Relaxed crystal structures

ScTi2Pb (Cmcm), relaxed in r2SCAN:
{"group": "Cmcm", "cell": {"a": 5.994, "b": 11.151, "c": 4.935}, "sites": [["Pb", "4c", 0, 0.1648, 0.25], ["Sc", "4c", 0, 0.678, 0.25], ["Ti", "8g", 0.2599, 0.9318, 0.25]]}
